Relaxed structures: Fm-3m Ir2P(110) on I4/mcm Pt3Ge(112)

2 cells of Ir2P(110) on 1 of Pt3Ge(112), with [001] along [11-1]; the film is strained by +0.9% and −0.2% in the plane and +0.0% along its normal. The learned potential PET-MAD placed the film on the substrate, for up to three pairs of terminations. DFT then relaxed up to 6 Å on each side of the interface, with the rest of the substrate held and the rest of the film rigid, and the same atoms of each slab alone.

The interface (10 Ge, 24 Ir, 12 P and 30 Pt atoms), relaxed in r2SCAN+rVV10:
76
Lattice="5.581 0 0 0 7.8048 0 0 0 38.4" pbc="T T F"
Pt 1.425 3.905 6.789
Pt 4.179 3.366 6.936
Ge 2.941 5.628 7.479
Pt 5.295 5.797 7.71
Ge 2.921 1.576 7.892
Pt 0.489 1.869 8.195
Pt 1.735 7.286 8.843
Pt 4.427 0.002 9.312
Pt 1.683 4.465 9.442
Pt 4.496 3.892 9.529
Pt 2.591 1.954 10.356
Ge 0.133 1.928 10.644
Ge 0.262 6.074 10.674
Pt 3.327 5.891 11.063
Pt 1.55 0 12.123
Pt 4.34 0.454 12.123
Pt 4.34 3.448 12.123
Pt 1.55 3.902 12.123
Pt 5.387 5.854 13.194
Ge 2.914 1.951 13.518
Ge 2.914 5.854 13.518
Pt 0.441 1.951 13.843
Pt 4.18 3.902 14.831
Pt 1.393 4.379 14.842
Pt 1.498 7.287 14.872
Pt 4.322 0 14.989
Pt 2.542 1.882 15.939
Ge 5.565 1.813 16.333
Ge 0.106 5.817 16.617
Pt 3.264 5.828 16.652
Pt 1.248 0.014 17.51
Pt 1.345 3.882 17.462
Pt 4.135 3.358 17.603
Pt 3.842 0.379 18.115
Pt 0.556 2.001 19.304
Ge 3.13 2.206 19.692
Ge 3.192 6.544 19.846
Pt 0.207 7.206 19.799
Pt 1.834 4.449 19.968
Pt 4.673 4.49 19.97
Ir 1.732 2.389 21.84
Ir 4.561 2.378 21.768
Ir 1.736 6.352 21.896
P 0.336 0.469 21.952
P 0.371 4.36 21.984
Ir 4.55 6.298 22.002
P 3.147 2.407 23.798
Ir 1.743 0.481 23.859
Ir 4.526 0.504 23.853
Ir 4.534 4.319 23.879
Ir 1.772 4.352 23.861
P 3.121 6.33 23.864
P 0.35 0.475 25.817
Ir 1.757 2.418 25.812
Ir 4.549 2.411 25.831
P 0.353 4.356 25.825
Ir 1.733 6.317 25.811
Ir 4.531 6.324 25.799
Ir 1.742 0.464 27.779
Ir 4.535 0.464 27.779
P 3.139 2.418 27.759
Ir 1.742 4.366 27.779
Ir 4.535 4.367 27.779
P 3.139 6.32 27.759
Ir 1.743 2.415 29.709
Ir 4.53 2.414 29.708
Ir 1.743 6.317 29.709
Ir 4.53 6.317 29.708
P 0.348 0.464 29.752
P 0.348 4.367 29.752
Ir 1.725 0.466 31.63
Ir 4.559 0.465 31.63
P 3.138 2.422 31.636
Ir 1.725 4.369 31.63
Ir 4.559 4.367 31.63
P 3.138 6.324 31.636

The slab of I4/mcm Pt3Ge(112) alone (10 Ge and 30 Pt atoms), relaxed in r2SCAN+rVV10:
40
Lattice="5.581 0 0 0 7.8048 0 0 0 26.88" pbc="T T F"
Pt 1.425 3.905 6.818
Pt 4.179 3.366 6.965
Ge 2.941 5.628 7.508
Pt 5.295 5.797 7.739
Ge 2.921 1.576 7.921
Pt 0.489 1.869 8.224
Pt 1.735 7.286 8.872
Pt 4.427 0.002 9.341
Pt 1.683 4.465 9.471
Pt 4.496 3.892 9.558
Pt 2.591 1.954 10.385
Ge 0.133 1.928 10.673
Ge 0.262 6.074 10.702
Pt 3.327 5.891 11.092
Pt 1.55 0 12.152
Pt 4.34 0.454 12.152
Pt 4.34 3.448 12.152
Pt 1.55 3.902 12.152
Pt 5.387 5.854 13.222
Ge 2.914 1.951 13.547
Ge 2.914 5.854 13.547
Pt 0.441 1.951 13.872
Pt 4.183 3.899 14.812
Pt 1.39 4.368 14.875
Pt 1.47 7.238 15.03
Pt 4.309 7.788 14.957
Pt 2.59 1.855 15.987
Ge 0.14 1.638 16.326
Pt 3.371 5.838 16.671
Ge 0.237 5.838 16.881
Pt 4.398 3.384 17.442
Pt 1.585 3.89 17.491
Pt 1.597 7.781 17.824
Pt 4.245 0.581 18.102
Ge 3.179 6.177 19.156
Pt 0.646 2.049 19.327
Ge 3.03 2.287 19.388
Pt 5.55 6.438 19.471
Pt 4.544 4.045 20.074
Pt 1.676 4.514 20.069

The strained slab of Fm-3m Ir2P(110) alone (24 Ir and 12 P atoms), relaxed in r2SCAN+rVV10:
36
Lattice="5.581 0 0 0 7.8048 0 0 0 23.04" pbc="T T F"
P 0.335 0.476 6.641
P 0.335 4.378 6.641
Ir 1.737 2.427 6.68
Ir 4.515 2.427 6.681
Ir 1.738 6.33 6.681
Ir 4.516 6.33 6.68
Ir 1.728 0.476 8.588
Ir 4.522 0.476 8.588
P 3.126 2.427 8.583
Ir 1.728 4.378 8.588
Ir 4.522 4.379 8.588
P 3.126 6.33 8.583
P 0.335 0.476 10.537
Ir 1.732 2.427 10.536
Ir 4.52 2.427 10.536
P 0.335 4.378 10.537
Ir 1.732 6.329 10.536
Ir 4.52 6.33 10.536
Ir 1.729 0.475 12.499
Ir 4.521 0.476 12.498
P 3.126 2.429 12.478
Ir 1.729 4.378 12.499
Ir 4.521 4.378 12.498
P 3.126 6.331 12.478
Ir 1.73 2.426 14.428
Ir 4.517 2.426 14.428
Ir 1.73 6.329 14.428
Ir 4.517 6.328 14.428
P 0.334 0.476 14.471
P 0.334 4.378 14.471
Ir 1.712 0.478 16.349
Ir 4.545 0.477 16.349
Ir 1.712 4.38 16.349
Ir 4.545 4.379 16.349
P 3.125 2.433 16.355
P 3.125 6.335 16.355

The interface (10 Ge, 24 Ir, 12 P and 30 Pt atoms), relaxed in r2SCAN+rVV10:
76
Lattice="5.581 0 0 0 7.8048 0 0 0 38.4" pbc="T T F"
Ge 0.448 1.958 6.835
Pt 3.174 5.858 7.405
Pt 1.668 0.159 7.984
Pt 4.462 0.425 8
Pt 4.461 3.484 7.998
Pt 1.669 3.753 7.987
Pt 0.066 5.857 8.859
Ge 2.949 1.954 9.223
Ge 3.309 5.857 9.714
Pt 0.457 1.956 9.766
Pt 1.588 7.32 10.749
Pt 4.432 3.931 10.828
Pt 1.59 4.391 10.75
Pt 4.432 7.783 10.83
Pt 2.656 1.952 11.727
Ge 0.185 1.951 12.188
Ge 0.185 5.854 12.188
Pt 3.294 5.854 12.512
Pt 1.55 0 13.582
Pt 4.34 0.454 13.582
Pt 4.34 3.448 13.582
Pt 1.55 3.902 13.582
Pt 5.387 5.854 14.652
Ge 2.744 1.955 14.773
Ge 2.905 5.915 15.001
Pt 0.299 1.949 15.456
Pt 1.49 4.358 16.319
Pt 4.223 7.737 16.33
Pt 4.273 3.978 16.364
Pt 1.4 7.376 16.395
Pt 2.621 1.973 17.217
Ge 5.546 5.814 17.64
Ge 0.242 2.05 18.021
Pt 3.068 5.886 18.052
Pt 4.163 0.51 19.027
Pt 1.412 0.089 19.122
Pt 4.069 3.458 19.11
Pt 1.342 4.018 19.103
Pt 4.97 5.923 20.014
Ge 2.823 1.879 20.575
Ir 1.565 0.049 21.837
Ir 4.37 0.115 21.759
Ir 1.655 3.774 21.786
Ir 4.431 3.855 21.788
P 0.417 5.777 21.98
P 0.205 1.954 22.061
P 3.092 0.008 23.767
P 3.1 3.904 23.778
Ir 1.759 5.849 23.819
Ir 4.518 5.871 23.771
Ir 1.665 1.949 23.893
Ir 4.43 1.963 23.884
P 0.284 1.953 25.82
Ir 1.688 3.919 25.788
Ir 4.483 3.928 25.776
P 0.295 5.858 25.788
Ir 1.691 7.787 25.787
Ir 4.482 7.793 25.775
P 3.084 0.005 27.731
P 3.084 3.907 27.731
Ir 1.687 1.953 27.752
Ir 4.479 1.954 27.751
Ir 1.687 5.856 27.752
Ir 4.479 5.856 27.751
Ir 1.688 0.002 29.681
Ir 4.475 0.001 29.681
P 0.292 1.954 29.724
Ir 1.688 3.904 29.681
Ir 4.475 3.904 29.681
P 0.292 5.856 29.724
P 3.083 0.009 31.609
Ir 1.67 1.956 31.602
Ir 4.503 1.954 31.603
P 3.083 3.911 31.609
Ir 1.67 5.858 31.602
Ir 4.503 5.857 31.603

The slab of I4/mcm Pt3Ge(112) alone (10 Ge and 30 Pt atoms), relaxed in r2SCAN+rVV10:
40
Lattice="5.581 0 0 0 7.8048 0 0 0 26.88" pbc="T T F"
Ge 0.448 1.958 6.71
Pt 3.174 5.858 7.28
Pt 1.668 0.159 7.859
Pt 4.462 0.425 7.875
Pt 4.461 3.484 7.874
Pt 1.669 3.753 7.862
Pt 0.066 5.857 8.734
Ge 2.949 1.954 9.097
Pt 0.457 1.956 9.641
Ge 3.309 5.857 9.589
Pt 1.59 4.391 10.625
Pt 1.588 7.32 10.624
Pt 4.432 3.931 10.703
Pt 4.432 7.783 10.705
Pt 2.656 1.952 11.602
Ge 0.185 1.951 12.063
Ge 0.185 5.854 12.063
Pt 3.294 5.854 12.387
Pt 1.55 0 13.457
Pt 4.34 0.454 13.457
Pt 4.34 3.448 13.457
Pt 1.55 3.902 13.457
Pt 5.387 5.854 14.528
Ge 2.769 1.951 14.677
Ge 2.88 5.851 14.857
Pt 0.359 1.951 15.298
Pt 4.221 3.945 16.196
Pt 4.224 7.763 16.197
Pt 1.481 4.378 16.288
Pt 1.484 7.326 16.286
Pt 2.646 1.95 17.157
Ge 5.35 5.854 17.27
Ge 0.17 1.949 17.797
Pt 3.028 5.852 18.189
Pt 1.421 0.129 19.024
Pt 4.219 0.432 19.001
Pt 4.219 3.467 19
Pt 1.421 3.77 19.024
Pt 5.445 5.852 19.584
Ge 2.624 1.95 20.134

The interface (10 Ge, 24 Ir, 12 P and 30 Pt atoms), relaxed in r2SCAN+rVV10:
76
Lattice="5.581 0 0 0 7.8048 0 0 0 38.4" pbc="T T F"
Pt 3.26 5.861 7.077
Pt 1.679 0.094 7.716
Pt 4.526 0.44 7.749
Pt 4.526 3.476 7.744
Pt 1.679 3.823 7.715
Pt 0.084 5.859 8.519
Ge 2.885 1.957 8.717
Ge 3.319 5.856 9.375
Pt 0.457 1.959 9.469
Pt 1.636 4.373 10.409
Pt 1.638 7.341 10.405
Pt 4.489 3.969 10.485
Pt 4.49 7.747 10.485
Pt 2.775 1.954 11.251
Ge 0.214 5.859 11.812
Ge 0.36 1.95 11.956
Pt 3.294 5.854 12.128
Pt 1.55 0 13.198
Pt 4.34 0.454 13.198
Pt 4.34 3.448 13.198
Pt 1.55 3.902 13.198
Pt 5.387 5.854 14.268
Ge 2.914 1.951 14.593
Ge 2.914 5.854 14.593
Pt 0.439 1.951 14.948
Pt 4.264 0.056 15.965
Pt 4.265 3.848 15.965
Pt 1.47 4.338 15.952
Pt 1.469 7.368 15.953
Pt 2.484 1.951 17.056
Ge 0.074 5.853 17.313
Ge 0.1 1.952 17.532
Pt 3.198 5.854 17.562
Pt 4.126 0.503 18.749
Pt 1.349 4.024 18.723
Pt 1.35 7.684 18.724
Pt 4.125 3.398 18.75
Pt 4.929 5.854 19.729
Ge 2.499 5.853 20.128
Ge 2.885 1.949 20.368
Ir 1.643 0.023 21.517
Ir 4.413 0.09 21.536
Ir 4.413 3.814 21.537
Ir 1.644 3.877 21.516
P 0.182 1.951 21.797
P 0.225 5.851 21.824
P 3.022 0.007 23.549
P 3.022 3.895 23.55
Ir 1.606 1.951 23.6
Ir 4.375 1.951 23.629
Ir 1.642 5.853 23.594
Ir 4.396 5.854 23.597
Ir 1.63 3.905 25.543
Ir 4.423 3.908 25.549
Ir 1.631 7.801 25.542
Ir 4.423 7.799 25.549
P 0.229 1.951 25.578
P 0.236 5.853 25.576
P 3.028 0.002 27.499
Ir 1.632 1.951 27.52
Ir 4.424 1.951 27.519
P 3.028 3.904 27.499
Ir 1.632 5.853 27.52
Ir 4.424 5.854 27.519
Ir 1.633 -0.001 29.449
Ir 1.633 3.902 29.449
Ir 4.42 3.901 29.449
Ir 4.42 7.803 29.449
P 0.237 1.951 29.492
P 0.237 5.854 29.492
P 3.027 0.006 31.377
Ir 1.614 1.953 31.37
Ir 4.448 1.952 31.37
P 3.027 3.908 31.377
Ir 1.614 5.855 31.37
Ir 4.448 5.854 31.37

The slab of I4/mcm Pt3Ge(112) alone (10 Ge and 30 Pt atoms), relaxed in r2SCAN+rVV10:
40
Lattice="5.581 0 0 0 7.8048 0 0 0 26.88" pbc="T T F"
Pt 3.26 5.861 6.973
Pt 1.679 0.094 7.612
Pt 4.526 0.44 7.646
Pt 4.526 3.476 7.64
Pt 1.679 3.823 7.611
Pt 0.084 5.859 8.415
Ge 2.885 1.957 8.613
Ge 3.319 5.856 9.271
Pt 0.457 1.959 9.365
Pt 1.636 4.373 10.305
Pt 1.638 7.341 10.302
Pt 4.489 3.969 10.381
Pt 4.49 7.747 10.382
Pt 2.775 1.954 11.148
Ge 0.214 5.859 11.708
Ge 0.36 1.95 11.852
Pt 3.294 5.854 12.024
Pt 1.55 0 13.094
Pt 4.34 0.454 13.094
Pt 4.34 3.448 13.094
Pt 1.55 3.902 13.094
Pt 5.387 5.854 14.165
Ge 2.914 1.951 14.489
Ge 2.914 5.854 14.489
Pt 0.478 1.951 14.813
Pt 4.25 0.097 15.851
Pt 4.251 3.805 15.852
Pt 1.477 4.331 15.885
Pt 1.476 7.376 15.885
Pt 2.443 1.951 17.08
Ge 0.01 5.853 17.14
Ge 0 1.952 17.327
Pt 3.17 5.853 17.453
Pt 4.237 0.453 18.71
Pt 4.237 3.45 18.71
Pt 1.46 3.964 18.791
Pt 1.461 7.743 18.791
Pt 5.217 5.854 19.534
Ge 2.522 1.951 19.79
Ge 2.66 5.854 19.913
